Relaxed structures: Fm-3m CaTe(100) on Pm-3m Ca3SnO(100)

5 cells of CaTe(100) on 4 of Ca3SnO(100), with [031] along [001]; the film is strained by −4.4% and −4.4% in the plane and +1.5% along its normal. The learned potential PET-MAD placed the film on the substrate, for up to three pairs of terminations. DFT then relaxed up to 6 Å on each side of the interface, with the rest of the substrate held and the rest of the film rigid, and the same atoms of each slab alone.

The interface (90 Ca, 20 O, 20 Sn and 30 Te atoms), relaxed in r2SCAN+rVV10:
160
Lattice="0 9.6175 0 -9.6175 0 0 0 0 56" pbc="T T F"
O -2.347 2.407 6.651
Ca -0.239 2.405 6.701
Ca -2.869 4.805 6.666
O -2.347 7.216 6.651
Ca -0.239 7.213 6.701
Ca -2.869 9.614 6.666
Sn -0.009 0.001 8.78
Sn -0.009 4.81 8.78
Ca -6.953 2.404 8.883
Ca -2.686 2.403 8.937
Ca -6.953 7.213 8.883
Ca -2.686 7.212 8.937
Sn -4.825 0 9.114
Sn -4.825 4.809 9.114
Ca -0.005 2.406 11.216
Ca -0.005 7.215 11.216
Ca -7.229 0.001 11.303
Ca -2.39 0.001 11.342
O -7.233 2.403 11.291
Ca -7.229 4.81 11.303
Ca -2.39 4.809 11.342
O -7.233 7.212 11.291
Ca -4.811 2.406 11.431
O -2.388 2.403 11.368
Ca -4.811 7.214 11.431
O -2.388 7.212 11.368
Sn -4.809 0 13.728
Sn 0 0 13.728
Ca -7.213 2.404 13.728
Ca -2.404 2.404 13.728
Sn -4.809 4.809 13.728
Sn 0 4.809 13.728
Ca -7.213 7.213 13.728
Ca -2.404 7.213 13.728
Ca -7.213 0 16.133
Ca -2.404 0 16.133
O -7.213 2.404 16.133
Ca -4.809 2.404 16.133
O -2.404 2.404 16.133
Ca 0 2.404 16.133
Ca -7.213 4.809 16.133
Ca -2.404 4.809 16.133
O -7.213 7.213 16.133
Ca -4.809 7.213 16.133
O -2.404 7.213 16.133
Ca 0 7.213 16.133
Sn -4.809 0 18.537
Sn 0 0 18.537
Ca -7.213 2.404 18.537
Ca -2.404 2.404 18.537
Sn -4.809 4.809 18.537
Sn 0 4.809 18.537
Ca -7.213 7.213 18.537
Ca -2.404 7.213 18.537
Ca -7.213 0 20.942
Ca -2.404 0 20.942
O -7.213 2.404 20.942
Ca -4.809 2.404 20.942
O -2.404 2.404 20.942
Ca 0 2.404 20.942
Ca -7.213 4.809 20.942
Ca -2.404 4.809 20.942
O -7.213 7.213 20.942
Ca -4.809 7.213 20.942
O -2.404 7.213 20.942
Ca 0 7.213 20.942
Sn -4.809 0 23.346
Sn 0 0 23.346
Ca -7.213 2.404 23.346
Ca -2.404 2.404 23.346
Sn -4.809 4.809 23.346
Sn 0 4.809 23.346
Ca -7.213 7.213 23.346
Ca -2.404 7.213 23.346
Ca -9.614 2.407 25.628
O -7.191 2.395 25.725
Ca -7.196 4.819 25.719
O -7.213 7.212 25.716
Ca -0.018 7.209 25.651
Ca -7.198 9.596 25.723
Ca -4.782 2.395 25.823
O -2.394 2.402 25.764
Ca -2.401 4.825 25.763
O -2.4 7.215 25.779
Ca -2.407 9.603 25.793
Ca -4.796 7.204 25.869
Sn -0.013 0.041 28.03
Sn -9.605 4.801 27.959
Ca -7.402 2.383 28.058
Ca -2.085 2.446 28.135
Ca -7.542 7.203 28.13
Sn -4.764 4.769 28.205
Sn -4.822 9.547 28.236
Ca -2.122 7.217 28.288
Ca -4.786 2.337 30.212
Ca -7.45 0.088 30.297
Ca -7.487 4.62 30.258
Ca -5.076 7.055 30.323
O -7.315 7.155 30.404
O -6.911 2.425 30.654
Ca -8.752 6.893 32.078
Te -2.199 7.697 32.303
Ca -1.04 0.93 32.926
Te -0.069 3.91 32.87
Ca -6.901 2.709 32.969
Te -5.89 5.692 33.132
Te -3.906 1.917 33.174
Ca -2.931 4.849 33.189
Te -7.818 9.471 33.354
Ca -4.86 8.635 33.471
Te -1.042 0.936 36.232
Ca -0.036 3.834 36.202
Te -6.801 2.815 36.331
Te -2.938 4.809 36.333
Ca -3.91 1.917 36.387
Ca -5.876 5.701 36.351
Te -8.724 6.69 36.372
Ca -1.927 7.665 36.411
Te -4.84 8.604 36.465
Ca -7.784 9.555 36.458
Ca -1.021 0.924 39.579
Te -3.906 1.886 39.579
Ca -6.791 2.848 39.579
Te -0.059 3.809 39.579
Ca -2.944 4.771 39.579
Te -5.83 5.733 39.579
Ca -8.715 6.695 39.579
Te -1.983 7.656 39.579
Ca -4.868 8.618 39.579
Te -7.753 9.58 39.579
Te -1.021 0.924 42.805
Ca -3.906 1.886 42.805
Te -6.791 2.848 42.805
Ca -0.059 3.809 42.805
Te -2.944 4.771 42.805
Ca -5.83 5.733 42.805
Te -8.715 6.695 42.805
Ca -1.983 7.656 42.805
Te -4.868 8.618 42.805
Ca -7.753 9.58 42.805
Te -3.902 1.884 45.99
Te -0.055 3.808 45.99
Te -5.826 5.731 45.99
Te -1.979 7.655 45.99
Te -7.749 9.578 45.99
Ca -1.018 0.922 46.063
Ca -6.788 2.845 46.063
Ca -2.941 4.769 46.063
Ca -8.712 6.692 46.063
Ca -4.865 8.616 46.063
Ca -3.905 1.886 49.109
Ca -0.058 3.81 49.109
Ca -5.829 5.733 49.109
Ca -1.982 7.657 49.109
Ca -7.752 9.58 49.109
Te -1.02 0.924 49.316
Te -6.791 2.848 49.316
Te -2.944 4.771 49.316
Te -8.714 6.695 49.316
Te -4.867 8.618 49.316

The strained slab of Fm-3m CaTe(100) alone (30 Ca and 30 Te atoms), relaxed in r2SCAN+rVV10:
60
Lattice="0 9.6175 0 -9.6175 0 0 0 0 30.24" pbc="T T F"
Te -3.881 1.87 6.994
Te -0.035 3.793 6.994
Te -5.805 5.717 6.993
Te -1.958 7.64 6.995
Te -7.729 9.565 6.995
Ca -0.997 0.908 7.203
Ca -6.767 2.833 7.203
Ca -2.92 4.756 7.202
Ca -8.691 6.678 7.203
Ca -4.844 8.602 7.201
Ca -3.884 1.867 10.249
Ca -5.807 5.715 10.249
Ca -7.731 9.562 10.249
Te -0.999 0.906 10.322
Te -6.769 2.83 10.322
Ca -0.037 3.791 10.25
Te -2.922 4.753 10.322
Te -8.693 6.677 10.323
Ca -1.96 7.638 10.251
Te -4.846 8.601 10.322
Ca -1.002 0.908 13.509
Te -3.887 1.869 13.509
Ca -6.772 2.831 13.509
Te -0.04 3.793 13.509
Ca -2.925 4.755 13.509
Te -5.811 5.716 13.509
Ca -8.696 6.678 13.509
Te -1.964 7.64 13.509
Ca -4.849 8.602 13.509
Te -7.734 9.563 13.509
Te -1.002 0.908 16.735
Ca -3.887 1.869 16.735
Te -6.772 2.831 16.735
Ca -0.04 3.793 16.735
Te -2.925 4.755 16.735
Ca -5.811 5.716 16.735
Te -8.696 6.678 16.735
Ca -1.964 7.64 16.735
Te -4.849 8.602 16.735
Ca -7.734 9.563 16.735
Te -3.884 1.868 19.92
Te -0.036 3.791 19.92
Te -5.807 5.715 19.92
Te -1.96 7.638 19.92
Te -7.73 9.562 19.92
Ca -0.999 0.905 19.993
Ca -6.769 2.829 19.993
Ca -2.922 4.752 19.993
Ca -8.693 6.676 19.993
Ca -4.846 8.599 19.993
Ca -3.886 1.87 23.04
Ca -0.039 3.793 23.04
Ca -5.81 5.717 23.04
Ca -1.963 7.64 23.04
Ca -7.733 9.564 23.04
Te -1.001 0.908 23.247
Te -6.772 2.831 23.247
Te -2.925 4.755 23.247
Te -8.695 6.678 23.247
Te -4.848 8.602 23.247
